Relaxed structures: Pnma SrSnO3(010) on Fm-3m LiH(100)

1 cell of SrSnO3(010) on 4 of LiH(100), with [100] along [011]; the film is strained by −1.3% and −1.3% in the plane and +1.1% along its normal. The learned potential PET-MAD placed the film on the substrate, for up to three pairs of terminations. DFT then relaxed up to 6 Å on each side of the interface, with the rest of the substrate held and the rest of the film rigid, and the same atoms of each slab alone.

The interface (36 H, 36 Li, 30 O, 10 Sn and 10 Sr atoms), relaxed in r2SCAN+rVV10:
122
Lattice="5.6441 0 0 0 5.6441 0 0 0 50.4" pbc="T T F"
H 1.411 1.412 6.973
H 4.234 1.412 6.973
Li 2.821 2.821 7.036
Li 5.643 2.821 7.036
H 1.411 4.234 6.973
H 4.234 4.234 6.973
Li 2.821 5.643 7.036
Li 5.643 5.643 7.036
H 0.001 0.001 8.96
H 2.823 0.001 8.96
Li 1.409 1.412 8.957
Li 4.231 1.412 8.957
H 0.001 2.823 8.96
H 2.823 2.823 8.96
Li 1.409 4.234 8.957
Li 4.231 4.234 8.957
Li 0 0 10.938
Li 2.822 0 10.938
H 1.411 1.411 10.938
H 4.233 1.411 10.938
Li 0 2.822 10.938
Li 2.822 2.822 10.938
H 1.411 4.233 10.938
H 4.233 4.233 10.938
H 0 0 12.934
H 2.822 0 12.934
Li 1.411 1.411 12.934
Li 4.233 1.411 12.934
H 0 2.822 12.934
H 2.822 2.822 12.934
Li 1.411 4.233 12.934
Li 4.233 4.233 12.934
Li 0 0 14.93
Li 2.822 0 14.93
H 1.411 1.411 14.93
H 4.233 1.411 14.93
Li 0 2.822 14.93
Li 2.822 2.822 14.93
H 1.411 4.233 14.93
H 4.233 4.233 14.93
H 0 0 16.925
H 2.822 0 16.925
Li 1.411 1.411 16.925
Li 4.233 1.411 16.925
H 0 2.822 16.925
H 2.822 2.822 16.925
Li 1.411 4.233 16.925
Li 4.233 4.233 16.925
Li 2.821 0.001 18.914
Li 5.643 0 18.914
H 1.411 1.413 18.908
H 4.232 1.413 18.919
Li 0 2.821 18.916
Li 2.822 2.823 18.917
H 1.41 4.232 18.918
H 4.234 4.232 18.908
Li 4.231 1.401 20.843
Li 1.409 4.244 20.842
H 2.818 0.001 20.915
H 5.64 0 20.915
H 0.004 2.817 20.933
H 2.825 2.828 20.933
Li 1.414 1.401 20.96
Li 4.235 4.244 20.961
H 1.421 1.375 22.776
H 4.242 4.27 22.776
Li 0.046 2.77 23.021
Li 2.866 2.874 23.023
Li 2.781 0.031 23.074
Li 5.601 5.613 23.078
H 4.214 1.341 23.184
H 1.394 4.305 23.184
O 0.13 2.669 24.948
O 2.951 2.978 24.953
Sn 4.204 1.441 25.168
Sn 1.381 4.206 25.169
O 2.687 0.115 25.278
O 5.508 5.532 25.272
Sr 1.296 1.391 27.089
Sr 4.117 4.258 27.091
O 4.276 1.722 27.175
O 1.444 3.925 27.175
O 2.588 0.238 28.918
O 5.409 5.409 28.927
Sn 4.236 1.405 29.203
Sn 1.415 4.243 29.203
O 3.05 3.052 29.45
O 0.227 2.596 29.459
O 4.161 1.053 31.232
Sr 1.571 1.447 31.232
Sr 4.387 4.197 31.232
O 1.358 4.598 31.233
O 0.212 2.61 32.992
O 3.033 3.035 33.001
Sn 4.235 1.412 33.276
Sn 1.412 4.235 33.275
O 5.434 5.432 33.549
O 2.616 0.213 33.561
Sr 1.256 1.382 35.318
O 4.309 1.772 35.319
O 1.464 3.872 35.318
Sr 4.081 4.27 35.319
O 2.617 0.211 37.077
O 5.434 5.432 37.088
Sn 4.235 1.412 37.361
Sn 1.413 4.235 37.362
O 0.21 2.613 37.647
O 3.033 3.035 37.635
O 4.162 1.071 39.403
Sr 1.575 1.438 39.382
Sr 4.396 4.21 39.38
O 1.349 4.577 39.404
O 0.268 2.552 41.197
O 3.089 3.093 41.2
Sn 4.228 1.402 41.454
Sn 1.406 4.243 41.454
O 5.362 5.363 41.644
O 2.54 0.282 41.651
Sr 1.244 1.488 43.337
Sr 4.066 4.16 43.336
O 4.312 1.665 43.488
O 1.484 3.979 43.488

The strained slab of Pnma SrSnO3(010) alone (30 O, 10 Sn and 10 Sr atoms), relaxed in r2SCAN+rVV10:
50
Lattice="5.6441 0 0 0 5.6441 0 0 0 32" pbc="T T F"
O 0.235 2.57 6.698
O 3.055 3.081 6.707
Sn 4.213 1.465 6.977
Sn 1.389 4.187 6.977
O 2.67 0.151 7.17
O 5.491 5.501 7.168
Sr 1.272 1.372 8.92
Sr 4.092 4.283 8.923
O 4.282 1.755 8.983
O 1.451 3.898 8.984
O 2.601 0.225 10.727
O 5.422 5.426 10.737
Sn 4.233 1.412 11.019
Sn 1.411 4.241 11.02
O 0.216 2.608 11.287
O 3.039 3.046 11.279
O 4.158 1.056 13.05
Sr 4.384 4.2 13.05
Sr 1.567 1.45 13.05
O 1.355 4.601 13.051
O 0.208 2.614 14.809
O 3.03 3.038 14.819
Sn 4.232 1.415 15.094
Sn 1.409 4.238 15.093
O 2.613 0.216 15.379
O 5.431 5.435 15.366
Sr 1.253 1.385 17.136
O 4.306 1.775 17.137
O 1.461 3.875 17.136
Sr 4.078 4.274 17.137
O 2.613 0.215 18.894
O 5.43 5.435 18.906
Sn 4.232 1.416 19.179
Sn 1.409 4.239 19.18
O 0.207 2.616 19.464
O 3.03 3.038 19.452
O 4.159 1.074 21.221
Sr 1.572 1.441 21.2
Sr 4.393 4.213 21.198
O 1.346 4.58 21.221
O 0.264 2.555 23.015
O 3.086 3.097 23.017
Sn 4.224 1.405 23.272
Sn 1.403 4.246 23.272
O 2.537 0.285 23.469
O 5.358 5.366 23.462
Sr 1.241 1.491 25.155
Sr 4.063 4.163 25.154
O 4.308 1.669 25.305
O 1.481 3.982 25.306

The interface (36 H, 36 Li, 30 O, 10 Sn and 10 Sr atoms), relaxed in r2SCAN+rVV10:
122
Lattice="5.6441 0 0 0 5.6441 0 0 0 50.4" pbc="T T F"
H 1.411 1.412 6.679
H 4.234 1.412 6.679
Li 2.821 2.821 6.742
Li 5.643 2.821 6.742
H 1.411 4.234 6.679
H 4.234 4.234 6.679
Li 2.821 5.643 6.742
Li 5.643 5.643 6.742
H 0.001 0.001 8.665
H 2.823 0.001 8.665
Li 1.409 1.412 8.662
Li 4.231 1.412 8.662
H 0.001 2.823 8.665
H 2.823 2.823 8.665
Li 1.409 4.234 8.662
Li 4.231 4.234 8.662
Li 0 0 10.644
Li 2.822 0 10.644
H 1.411 1.411 10.644
H 4.233 1.411 10.644
Li 0 2.822 10.644
Li 2.822 2.822 10.644
H 1.411 4.233 10.644
H 4.233 4.233 10.644
H 0 0 12.639
H 2.822 0 12.639
Li 1.411 1.411 12.639
Li 4.233 1.411 12.639
H 0 2.822 12.639
H 2.822 2.822 12.639
Li 1.411 4.233 12.639
Li 4.233 4.233 12.639
Li 0 0 14.635
Li 2.822 0 14.635
H 1.411 1.411 14.635
H 4.233 1.411 14.635
Li 0 2.822 14.635
Li 2.822 2.822 14.635
H 1.411 4.233 14.635
H 4.233 4.233 14.635
H 0 0 16.63
H 2.822 0 16.63
Li 1.411 1.411 16.63
Li 4.233 1.411 16.63
H 0 2.822 16.63
H 2.822 2.822 16.63
Li 1.411 4.233 16.63
Li 4.233 4.233 16.63
Li 0.002 0.004 18.598
Li 2.823 0.004 18.628
H 1.412 1.411 18.619
H 4.234 1.41 18.619
Li 0.001 2.817 18.628
Li 2.824 2.817 18.598
H 1.412 4.232 18.615
H 4.234 4.233 18.615
Li 1.413 1.411 20.63
Li 4.235 1.408 20.63
H 0 2.835 20.568
H 2.826 2.835 20.596
Li 1.414 4.229 20.581
Li 4.236 4.235 20.581
H 0.004 5.629 20.596
H 2.822 5.629 20.568
Li 2.833 2.83 22.377
Li 0.011 5.633 22.377
H 1.415 1.413 22.721
H 4.236 1.404 22.72
H 1.423 4.211 22.91
H 4.247 4.251 22.909
Li 2.785 0.041 23.302
Li 5.606 2.773 23.302
O 2.835 0.254 25.188
O 0.01 2.554 25.187
Sr 5.43 0.034 25.304
Sr 2.608 2.773 25.305
O 3.91 3.959 27.014
O 1.088 4.492 27.011
Sn 5.584 2.82 27.214
Sn 2.762 5.632 27.214
O 4.437 1.141 27.462
O 1.615 1.666 27.46
Sr 0.101 0.015 29.275
Sr 2.922 2.791 29.276
O 5.53 3.151 29.263
O 2.7 5.301 29.263
O 4.389 1.19 31.017
O 1.566 1.615 31.026
Sn 5.589 2.815 31.3
Sn 2.768 5.636 31.301
O 3.967 4.012 31.574
O 1.149 4.437 31.586
O 2.842 0.352 33.344
O 5.641 2.452 33.343
Sr 2.614 2.85 33.344
Sr 5.433 5.606 33.343
O 3.966 4.012 35.113
O 1.149 4.435 35.102
Sn 5.59 2.815 35.387
Sn 2.768 5.636 35.386
O 4.387 1.193 35.672
O 1.566 1.615 35.66
Sr 0.103 0.027 37.43
Sr 2.92 2.777 37.429
O 5.535 3.178 37.43
O 2.694 5.277 37.429
O 4.389 1.19 39.189
O 1.566 1.615 39.199
Sn 5.589 2.817 39.463
Sn 2.767 5.632 39.464
O 3.954 4.001 39.741
O 1.133 4.447 39.753
O 2.825 0.334 41.498
O 5.631 2.47 41.496
Sr 2.626 2.857 41.56
Sr 5.447 5.596 41.561
O 4.017 4.067 43.314
O 1.198 4.38 43.308
Sn 2.749 0.039 43.512
Sn 5.569 2.765 43.511
O 4.424 1.136 43.784
O 1.599 1.667 43.774

The strained slab of Pnma SrSnO3(010) alone (30 O, 10 Sn and 10 Sr atoms), relaxed in r2SCAN+rVV10:
50
Lattice="5.6441 0 0 0 5.6441 0 0 0 32" pbc="T T F"
O 2.849 0.244 6.695
O 0.025 2.558 6.695
Sr 5.428 0.068 6.847
Sr 2.606 2.736 6.848
O 3.897 3.94 8.542
O 1.075 4.505 8.537
Sn 5.586 2.822 8.727
Sn 2.764 5.624 8.727
O 4.446 1.133 8.98
O 1.623 1.669 8.979
Sr 0.107 0.014 10.799
Sr 2.928 2.788 10.801
O 5.533 3.147 10.783
O 2.703 5.3 10.783
O 4.392 1.188 12.538
O 1.57 1.613 12.547
Sn 5.593 2.813 12.822
Sn 2.771 5.635 12.822
O 3.97 4.01 13.095
O 1.152 4.435 13.108
O 2.846 0.35 14.866
O 0.001 2.45 14.865
Sr 2.617 2.849 14.866
Sr 5.437 5.604 14.864
O 3.97 4.01 16.634
O 1.153 4.434 16.623
Sn 5.593 2.813 16.909
Sn 2.771 5.635 16.907
O 4.391 1.191 17.193
O 1.569 1.613 17.181
Sr 0.107 0.025 18.951
Sr 2.923 2.775 18.951
O 5.538 3.176 18.952
O 2.697 5.275 18.951
O 4.392 1.188 20.71
O 1.57 1.613 20.72
Sn 5.593 2.815 20.984
Sn 2.771 5.63 20.985
O 3.957 3.999 21.262
O 1.137 4.445 21.274
O 2.828 0.332 23.02
O 5.635 2.468 23.017
Sr 2.629 2.856 23.081
Sr 5.451 5.594 23.082
O 4.021 4.065 24.835
O 1.201 4.378 24.829
Sn 2.752 0.037 25.034
Sn 5.572 2.764 25.032
O 4.428 1.134 25.305
O 1.603 1.665 25.296
